Relaxed structures: Fm-3m KF(100) on Cmc21 Rb2S3(110)

10 cells of KF(100) on 3 of Rb2S3(110), with [011] along [001]; the film is strained by +2.7% and +2.4% in the plane and −0.7% along its normal. The learned potential PET-MAD placed the film on the substrate, for up to three pairs of terminations. DFT then relaxed up to 6 Å on each side of the interface, with the rest of the substrate held and the rest of the film rigid, and the same atoms of each slab alone.

The interface (70 F, 70 K, 36 Rb and 54 S atoms), relaxed in r2SCAN+rVV10:
230
Lattice="0 7.6384 0 -19.1627 0 0 0 0 50.4" pbc="T T F"
Rb -18.417 0.175 7.436
Rb -12.03 0.175 7.436
Rb -5.642 0.175 7.436
S -15.215 0.984 7.401
S -8.827 0.984 7.401
S -2.44 0.984 7.401
S -16.32 2.272 8.596
S -9.932 2.272 8.596
S -3.544 2.272 8.596
Rb -15.512 5.792 9.223
Rb -9.125 5.792 9.223
Rb -2.737 5.792 9.223
S -18.693 5.084 9.461
S -12.306 5.084 9.461
S -5.918 5.084 9.461
S -16.92 1.218 10.298
S -10.532 1.218 10.298
S -4.144 1.218 10.298
Rb -13.709 2.099 10.436
Rb -7.321 2.099 10.436
Rb -0.934 2.099 10.436
S -12.883 6.232 11.11
S -6.495 6.232 11.11
S -0.108 6.232 11.11
S -14.236 5.061 12.195
S -7.848 5.061 12.195
S -1.461 5.061 12.195
Rb -17.432 3.839 12.467
Rb -11.044 3.839 12.467
Rb -4.657 3.839 12.467
Rb -16.229 0.02 13.333
Rb -9.841 0.02 13.333
Rb -3.453 0.02 13.333
S -13.011 1.253 13.591
S -6.624 1.253 13.591
S -0.236 1.253 13.591
S -14.355 2.417 14.681
S -7.967 2.417 14.681
S -1.579 2.417 14.681
Rb -13.503 5.951 15.295
Rb -7.115 5.951 15.295
Rb -0.728 5.951 15.295
S -16.67 5.072 15.555
S -10.283 5.072 15.555
S -3.895 5.072 15.555
S -14.962 1.253 16.302
S -8.575 1.253 16.302
S -2.187 1.253 16.302
Rb -18.13 2.132 16.562
Rb -11.742 2.132 16.562
Rb -5.355 2.132 16.562
S -17.278 6.236 17.175
S -10.891 6.236 17.175
S -4.503 6.236 17.175
S -18.622 5.072 18.265
S -12.234 5.072 18.265
S -5.846 5.072 18.265
Rb -15.404 3.839 18.524
Rb -9.017 3.839 18.524
Rb -2.629 3.839 18.524
Rb -14.212 0.04 19.382
Rb -7.83 0.036 19.361
Rb -1.424 0.029 19.38
S -17.416 1.258 19.695
S -11.014 1.274 19.7
S -4.615 1.26 19.655
S -5.976 2.437 20.731
S -18.766 2.432 20.79
S -12.372 2.443 20.788
Rb -17.937 5.941 21.406
Rb -11.535 5.972 21.407
Rb -5.153 5.964 21.366
S -1.917 5.033 21.549
S -14.718 5.052 21.54
S -8.351 5.065 21.529
S -12.963 1.274 22.425
S -6.594 1.261 22.352
S -0.183 1.274 22.44
Rb -16.151 2.018 22.643
Rb -3.362 1.991 22.599
Rb -9.76 2.063 22.666
S -2.512 6.138 23.21
S -15.316 6.156 23.208
S -8.865 6.234 23.179
S -3.816 4.913 24.273
Rb -13.253 4.045 24.398
Rb -6.83 3.985 24.355
S -16.526 4.926 24.376
S -9.979 5.038 24.478
Rb -0.574 3.991 24.589
F -13.694 4.183 27.123
F -6.212 4.176 27.091
K -15.755 2.354 27.211
K -4.159 2.353 27.202
K -8.156 6.142 27.16
K -15.704 6.179 27.164
K -11.779 6.16 27.204
K -4.207 6.198 27.153
F -13.795 0.44 27.29
F -2.303 0.42 27.315
F -6.133 0.458 27.292
K -11.838 2.236 27.34
K -8.108 2.267 27.335
F -17.815 4.123 27.261
F -2.045 4.132 27.252
K -0.337 6.201 27.276
F -17.581 0.417 27.351
F -9.954 0.425 27.352
K -0.35 2.154 27.429
F -10.021 4.109 27.47
F -15.704 2.341 29.846
F -4.205 2.342 29.836
K -13.773 4.227 29.821
K -6.137 4.231 29.811
K -2.269 4.228 29.849
F -15.703 6.098 29.846
F -8.034 6.129 29.849
F -4.208 6.103 29.835
K -17.578 0.39 29.911
K -13.806 0.392 29.863
K -9.954 0.389 29.911
K -6.118 0.393 29.856
K -2.327 0.391 29.895
F -11.895 2.294 29.914
F -8.024 2.307 29.908
F -0.374 2.279 29.948
K -17.636 4.224 29.858
K -9.964 4.226 29.941
F -11.884 6.14 29.865
F -0.371 6.158 29.878
F -17.622 0.4 32.499
F -13.789 0.4 32.499
F -9.957 0.4 32.499
F -6.124 0.4 32.499
F -2.292 0.4 32.499
K -15.706 2.31 32.499
K -11.873 2.31 32.499
K -8.04 2.31 32.499
K -4.208 2.31 32.499
K -0.375 2.31 32.499
F -17.622 4.22 32.499
F -13.789 4.22 32.499
F -9.957 4.22 32.499
F -6.124 4.22 32.499
F -2.292 4.22 32.499
K -15.706 6.129 32.499
K -11.873 6.129 32.499
K -8.04 6.129 32.499
K -4.208 6.129 32.499
K -0.375 6.129 32.499
K -17.622 0.4 35.119
K -13.789 0.4 35.119
K -9.957 0.4 35.119
K -6.124 0.4 35.119
K -2.292 0.4 35.119
F -15.706 2.31 35.119
F -11.873 2.31 35.119
F -8.04 2.31 35.119
F -4.208 2.31 35.119
F -0.375 2.31 35.119
K -17.622 4.22 35.119
K -13.789 4.22 35.119
K -9.957 4.22 35.119
K -6.124 4.22 35.119
K -2.292 4.22 35.119
F -15.706 6.129 35.119
F -11.873 6.129 35.119
F -8.04 6.129 35.119
F -4.208 6.129 35.119
F -0.375 6.129 35.119
F -17.622 0.4 37.739
F -13.789 0.4 37.739
F -9.957 0.4 37.739
F -6.124 0.4 37.739
F -2.292 0.4 37.739
K -15.706 2.31 37.739
K -11.873 2.31 37.739
K -8.04 2.31 37.739
K -4.208 2.31 37.739
K -0.375 2.31 37.739
F -17.622 4.22 37.739
F -13.789 4.22 37.739
F -9.957 4.22 37.739
F -6.124 4.22 37.739
F -2.292 4.22 37.739
K -15.706 6.129 37.739
K -11.873 6.129 37.739
K -8.04 6.129 37.739
K -4.208 6.129 37.739
K -0.375 6.129 37.739
K -17.612 0.408 40.362
K -13.78 0.408 40.362
K -9.947 0.408 40.362
K -6.114 0.408 40.362
K -2.282 0.408 40.362
F -15.706 2.313 40.375
F -11.874 2.313 40.375
F -8.041 2.313 40.375
F -4.209 2.313 40.375
F -0.376 2.313 40.375
K -17.612 4.228 40.362
K -13.78 4.228 40.362
K -9.947 4.228 40.362
K -6.114 4.228 40.362
K -2.282 4.228 40.362
F -15.706 6.132 40.375
F -11.874 6.132 40.375
F -8.041 6.132 40.375
F -4.209 6.132 40.375
F -0.376 6.132 40.375
F -17.622 0.399 42.964
F -13.789 0.399 42.964
F -9.957 0.399 42.964
F -6.124 0.399 42.964
F -2.292 0.399 42.964
K -15.705 2.31 42.985
K -11.873 2.31 42.985
K -8.04 2.31 42.985
K -4.208 2.31 42.985
K -0.375 2.31 42.985
F -17.622 4.218 42.964
F -13.789 4.218 42.964
F -9.957 4.218 42.964
F -6.124 4.218 42.964
F -2.292 4.218 42.964
K -15.705 6.129 42.985
K -11.873 6.129 42.985
K -8.04 6.129 42.985
K -4.208 6.129 42.985
K -0.375 6.129 42.985

The strained slab of Fm-3m KF(100) alone (70 F and 70 K atoms), relaxed in r2SCAN+rVV10:
140
Lattice="0 7.6384 0 -19.1627 0 0 0 0 28.8" pbc="T T F"
K -15.706 2.313 6.534
K -11.874 2.313 6.534
K -8.041 2.313 6.534
K -4.209 2.313 6.534
K -0.376 2.313 6.534
K -15.706 6.133 6.534
K -11.874 6.133 6.534
K -8.041 6.133 6.534
K -4.209 6.133 6.534
K -0.376 6.133 6.534
F -17.623 0.404 6.552
F -13.79 0.404 6.552
F -9.958 0.404 6.552
F -6.125 0.404 6.552
F -2.293 0.404 6.552
F -17.623 4.223 6.552
F -13.79 4.223 6.552
F -9.958 4.223 6.552
F -6.125 4.223 6.552
F -2.293 4.223 6.552
K -17.623 0.404 9.16
K -13.79 0.404 9.16
K -9.958 0.404 9.16
K -6.125 0.404 9.16
K -2.293 0.404 9.16
F -15.707 2.314 9.15
F -11.874 2.314 9.15
F -8.042 2.314 9.15
F -4.209 2.314 9.15
F -0.377 2.314 9.15
K -17.623 4.223 9.16
K -13.79 4.223 9.16
K -9.958 4.223 9.16
K -6.125 4.223 9.16
K -2.293 4.223 9.16
F -15.707 6.133 9.15
F -11.874 6.133 9.15
F -8.042 6.133 9.15
F -4.209 6.133 9.15
F -0.377 6.133 9.15
F -17.622 0.404 11.78
F -13.79 0.404 11.78
F -9.957 0.404 11.78
F -6.125 0.404 11.78
F -2.292 0.404 11.78
K -15.706 2.313 11.78
K -11.874 2.313 11.78
K -8.041 2.313 11.78
K -4.209 2.313 11.78
K -0.376 2.313 11.78
F -17.622 4.223 11.78
F -13.79 4.223 11.78
F -9.957 4.223 11.78
F -6.125 4.223 11.78
F -2.292 4.223 11.78
K -15.706 6.133 11.78
K -11.874 6.133 11.78
K -8.041 6.133 11.78
K -4.209 6.133 11.78
K -0.376 6.133 11.78
K -17.622 0.404 14.4
K -13.79 0.404 14.4
K -9.957 0.404 14.4
K -6.125 0.404 14.4
K -2.292 0.404 14.4
F -15.706 2.313 14.4
F -11.874 2.313 14.4
F -8.041 2.313 14.4
F -4.209 2.313 14.4
F -0.376 2.313 14.4
K -17.622 4.223 14.4
K -13.79 4.223 14.4
K -9.957 4.223 14.4
K -6.125 4.223 14.4
K -2.292 4.223 14.4
F -15.706 6.133 14.4
F -11.874 6.133 14.4
F -8.041 6.133 14.4
F -4.209 6.133 14.4
F -0.376 6.133 14.4
F -17.622 0.404 17.02
F -13.79 0.404 17.02
F -9.957 0.404 17.02
F -6.125 0.404 17.02
F -2.292 0.404 17.02
K -15.706 2.313 17.02
K -11.874 2.313 17.02
K -8.041 2.313 17.02
K -4.209 2.313 17.02
K -0.376 2.313 17.02
F -17.622 4.223 17.02
F -13.79 4.223 17.02
F -9.957 4.223 17.02
F -6.125 4.223 17.02
F -2.292 4.223 17.02
K -15.706 6.133 17.02
K -11.874 6.133 17.02
K -8.041 6.133 17.02
K -4.209 6.133 17.02
K -0.376 6.133 17.02
K -17.613 0.412 19.643
K -13.78 0.412 19.643
K -9.948 0.412 19.643
K -6.115 0.412 19.643
K -2.283 0.412 19.643
K -17.613 4.231 19.643
K -13.78 4.231 19.643
K -9.948 4.231 19.643
K -6.115 4.231 19.643
K -2.283 4.231 19.643
F -15.707 2.316 19.656
F -11.874 2.316 19.656
F -8.042 2.316 19.656
F -4.209 2.316 19.656
F -0.377 2.316 19.656
F -15.707 6.135 19.656
F -11.874 6.135 19.656
F -8.042 6.135 19.656
F -4.209 6.135 19.656
F -0.377 6.135 19.656
F -17.623 0.402 22.245
F -13.79 0.402 22.245
F -9.957 0.402 22.245
F -6.125 0.402 22.245
F -2.292 0.402 22.245
F -17.623 4.221 22.245
F -13.79 4.221 22.245
F -9.957 4.221 22.245
F -6.125 4.221 22.245
F -2.292 4.221 22.245
K -15.706 2.313 22.266
K -11.873 2.313 22.266
K -8.041 2.313 22.266
K -4.208 2.313 22.266
K -0.376 2.313 22.266
K -15.706 6.132 22.266
K -11.873 6.132 22.266
K -8.041 6.132 22.266
K -4.208 6.132 22.266
K -0.376 6.132 22.266
